Relaxed surfaces of Y4ThPd15 (P4/mmm)

Miller indices refer to the conventional cell with roughly a = 4.1 Å, c = 20.6 Å. A slab's termination, or an adsorbate's site, needn't be the most stable one. Unless it was free, the lattice is the bulk crystal's, which may come from another functional.

A (115) slab (75 Pd, 5 Th and 20 Y atoms), relaxed in r2SCAN:
100
Lattice="5.8253 0 0 2.9127 25.1499 0 0 0 25.2108" pbc="T T F"
Th 2.913 18.466 7.738
Y 5.825 13.305 7.825
Pd 5.825 18.416 7.844
Y 5.825 3.302 7.896
Y 2.913 8.306 7.891
Pd 1.44 10.822 7.934
Pd 4.385 10.822 7.934
Pd 2.913 13.369 7.929
Pd 4.34 15.898 7.871
Pd 7.311 15.898 7.871
Pd 4.364 20.881 7.913
Pd 7.287 20.881 7.913
Pd 2.913 23.434 7.948
Y 5.825 23.468 7.881
Pd 1.44 0.786 7.95
Pd 4.385 0.786 7.95
Pd 2.913 3.318 7.952
Pd 1.471 5.801 7.955
Pd 4.354 5.801 7.955
Pd 5.825 8.335 7.951
Y 2.913 1.628 10.246
Pd 5.825 1.633 10.245
Pd 1.443 4.127 10.248
Pd 4.382 4.127 10.248
Y 5.825 6.64 10.247
Pd 2.913 6.658 10.25
Pd 1.467 9.148 10.243
Pd 4.359 9.148 10.243
Y 2.913 11.634 10.206
Pd 5.825 11.686 10.231
Pd 4.377 14.182 10.213
Pd 7.273 14.182 10.213
Pd 2.913 16.746 10.203
Th 5.825 16.728 10.167
Pd 4.352 19.232 10.217
Pd 7.299 19.232 10.217
Y 2.913 21.78 10.247
Pd 5.825 21.754 10.216
Pd 4.385 24.253 10.238
Pd 7.266 24.253 10.238
Pd 1.456 2.455 12.605
Pd 4.369 2.455 12.605
Y 2.913 4.963 12.61
Pd 5.825 4.965 12.608
Pd 1.457 7.476 12.614
Pd 4.368 7.476 12.614
Pd 2.913 9.989 12.606
Y 5.825 9.951 12.591
Pd 1.454 12.502 12.605
Pd 4.371 12.502 12.605
Th 2.913 15.03 12.605
Pd 5.825 15.03 12.605
Pd 4.371 17.558 12.606
Pd 7.28 17.558 12.606
Pd 2.913 20.071 12.604
Y 5.825 20.11 12.62
Pd 4.368 22.584 12.597
Pd 7.282 22.584 12.597
Y 2.913 25.097 12.601
Pd 5.825 25.095 12.603
Pd 1.469 0.784 14.962
Pd 4.356 0.784 14.962
Pd 2.913 3.278 14.965
Y 5.825 3.283 14.965
Pd 1.441 5.807 14.973
Pd 4.385 5.807 14.973
Y 2.913 8.28 14.964
Pd 5.825 8.306 14.995
Pd 1.474 10.828 14.994
Pd 4.352 10.828 14.994
Pd 2.913 13.314 15.008
Th 5.825 13.333 15.044
Pd 4.377 15.878 14.998
Pd 7.273 15.878 14.998
Y 2.913 18.427 15.005
Pd 5.825 18.374 14.98
Pd 4.359 20.913 14.968
Pd 7.292 20.913 14.968
Pd 2.913 23.403 14.961
Y 5.825 23.421 14.964
Y 2.913 1.608 17.315
Pd 5.825 1.593 17.258
Pd 1.472 4.125 17.261
Pd 4.353 4.125 17.261
Pd 2.913 6.626 17.263
Y 5.825 6.593 17.33
Pd 1.461 9.18 17.298
Pd 4.364 9.18 17.298
Pd 4.34 14.163 17.34
Pd 7.311 14.163 17.34
Pd 2.913 16.691 17.281
Pd 4.385 19.239 17.276
Pd 7.265 19.239 17.276
Pd 5.825 21.726 17.26
Y 2.913 21.755 17.32
Pd 4.354 24.26 17.256
Pd 7.297 24.26 17.256
Pd 5.825 11.644 17.367
Y 5.825 16.756 17.385
Th 2.913 11.594 17.473

A (001) slab (15 Pd, 1 Th and 4 Y atoms), relaxed in r2SCAN with the first 8 atoms held:
20
Lattice="4.1191 0 0 0 4.1191 0 0 0 34.0731" pbc="T T F"
Pd 2.06 0 13.932
Pd 0 2.06 13.932
Y 0 0 15.961
Pd 2.06 2.06 15.967
Pd 2.06 0 18.006
Pd 0 2.06 18.006
Y 0 0 20.003
Pd 2.06 2.06 20.053
Y 0 0 7.854
Pd 2.06 2.06 7.993
Pd 2.06 0 9.852
Pd 0 2.06 9.852
Y 0 0 11.925
Pd 2.06 2.06 11.892
Pd 2.06 0 22.085
Pd 0 2.06 22.085
Th 0 0 24.213
Pd 2.06 2.06 24.163
Pd 2.06 0 26.173
Pd 0 2.06 26.173

A (113) slab (60 Pd, 4 Th and 16 Y atoms), relaxed in r2SCAN:
80
Lattice="5.8253 0 0 2.9127 22.2885 0 0 0 25.8229" pbc="T T F"
Pd 2.913 1.394 8.022
Y 5.825 1.423 7.993
Pd 4.412 12.462 7.976
Pd 7.238 12.462 7.976
Y 2.913 10.124 8.389
Pd 5.825 10.078 8.464
Pd 4.374 21.283 8.467
Pd 7.277 21.283 8.467
Th 5.825 18.893 8.786
Pd 2.913 18.892 8.903
Pd 1.48 7.692 9.002
Pd 4.345 7.692 9.002
Y 5.825 5.273 9.442
Pd 4.408 16.471 9.424
Pd 7.243 16.471 9.424
Pd 2.913 5.26 9.487
Pd 1.439 2.835 9.919
Pd 4.386 2.835 9.919
Y 2.913 13.928 9.859
Pd 5.825 13.996 9.912
Pd 4.353 11.469 10.507
Pd 7.298 11.469 10.507
Y 2.913 0.374 10.589
Pd 5.825 0.36 10.554
Pd 2.913 9.023 11.062
Y 5.825 9.006 11.068
Pd 4.385 20.179 11.074
Pd 7.265 20.179 11.074
Th 2.913 17.725 11.531
Pd 1.448 6.554 11.594
Pd 4.377 6.554 11.594
Pd 5.825 17.748 11.566
Y 2.913 4.118 12.094
Pd 5.825 4.121 12.062
Pd 4.37 15.25 12.072
Pd 7.281 15.25 12.072
Pd 2.913 12.809 12.584
Y 5.825 12.776 12.556
Pd 1.453 1.668 12.66
Pd 4.372 1.668 12.66
Pd 1.453 10.343 13.163
Pd 4.372 10.343 13.163
Pd 5.825 21.491 13.239
Y 2.913 21.524 13.267
Y 2.913 7.893 13.729
Pd 5.825 7.891 13.761
Pd 4.368 19.051 13.751
Pd 7.283 19.051 13.751
Pd 1.448 5.458 14.229
Pd 4.377 5.458 14.229
Pd 2.913 16.553 14.256
Th 5.825 16.575 14.292
Pd 4.353 14.121 14.749
Pd 7.298 14.121 14.749
Pd 2.913 2.989 14.761
Y 5.825 3.005 14.755
Y 2.913 11.638 15.234
Pd 1.472 0.542 15.316
Pd 4.353 0.542 15.316
Pd 5.825 11.652 15.269
Pd 1.439 9.176 15.904
Pd 4.386 9.176 15.904
Pd 2.913 20.304 15.911
Y 5.825 20.372 15.964
Pd 2.913 6.752 16.335
Y 5.825 6.739 16.381
Pd 4.33 17.829 16.399
Pd 7.321 17.829 16.399
Pd 1.48 4.319 16.821
Pd 4.345 4.319 16.821
Pd 5.825 15.408 16.92
Th 2.913 15.407 17.037
Y 2.913 1.888 17.434
Pd 5.825 1.934 17.359
Pd 4.364 13.017 17.356
Pd 7.287 13.017 17.356
Pd 2.913 10.617 17.801
Y 5.825 10.588 17.83
Pd 4.326 21.838 17.847
Pd 7.325 21.838 17.847

A (100) slab (45 Pd, 3 Th and 12 Y atoms), relaxed in r2SCAN with the first 20 atoms held:
60
Lattice="4.1191 0 0 0 20.5043 0 0 0 25.9178" pbc="T T F"
Th 0 0 11.929
Pd 2.06 2.079 11.929
Y 0 4.18 11.929
Pd 2.06 6.178 11.929
Y 0 8.223 11.929
Pd 2.06 10.252 11.929
Y 0 12.282 11.929
Pd 2.06 14.326 11.929
Y 0 16.324 11.929
Pd 2.06 18.425 11.929
Pd 2.06 0 13.989
Pd 0 2.079 13.989
Pd 2.06 4.131 13.989
Pd 0 6.178 13.989
Pd 2.06 8.216 13.989
Pd 0 10.252 13.989
Pd 2.06 12.288 13.989
Pd 0 14.326 13.989
Pd 2.06 16.374 13.989
Pd 0 18.425 13.989
Th 0 0 7.698
Y 0 4.136 7.81
Y 0 8.208 7.842
Y 0 12.297 7.842
Y 0 16.368 7.81
Pd 2.06 2.018 7.93
Pd 2.06 18.486 7.93
Pd 2.06 6.161 7.991
Pd 2.06 10.252 7.988
Pd 2.06 14.344 7.991
Pd 2.06 0 9.844
Pd 0 2.053 9.845
Pd 2.06 4.095 9.848
Pd 2.06 16.409 9.848
Pd 0 18.451 9.845
Pd 0 6.16 9.857
Pd 2.06 8.207 9.862
Pd 0 10.252 9.857
Pd 2.06 12.297 9.862
Pd 0 14.345 9.857
Pd 2.06 6.185 16.022
Pd 2.06 10.252 16.015
Pd 2.06 14.319 16.022
Pd 2.06 2.088 16.052
Y 0 4.176 16.073
Y 0 8.224 16.058
Y 0 12.28 16.058
Y 0 16.329 16.073
Pd 2.06 18.416 16.052
Th 0 0 16.192
Pd 0 2.106 18.045
Pd 2.06 4.153 18.011
Pd 0 6.212 18.019
Pd 2.06 8.234 18.017
Pd 0 10.252 18.022
Pd 2.06 12.271 18.017
Pd 0 14.292 18.019
Pd 2.06 16.352 18.011
Pd 0 18.398 18.045
Pd 2.06 0 18.112
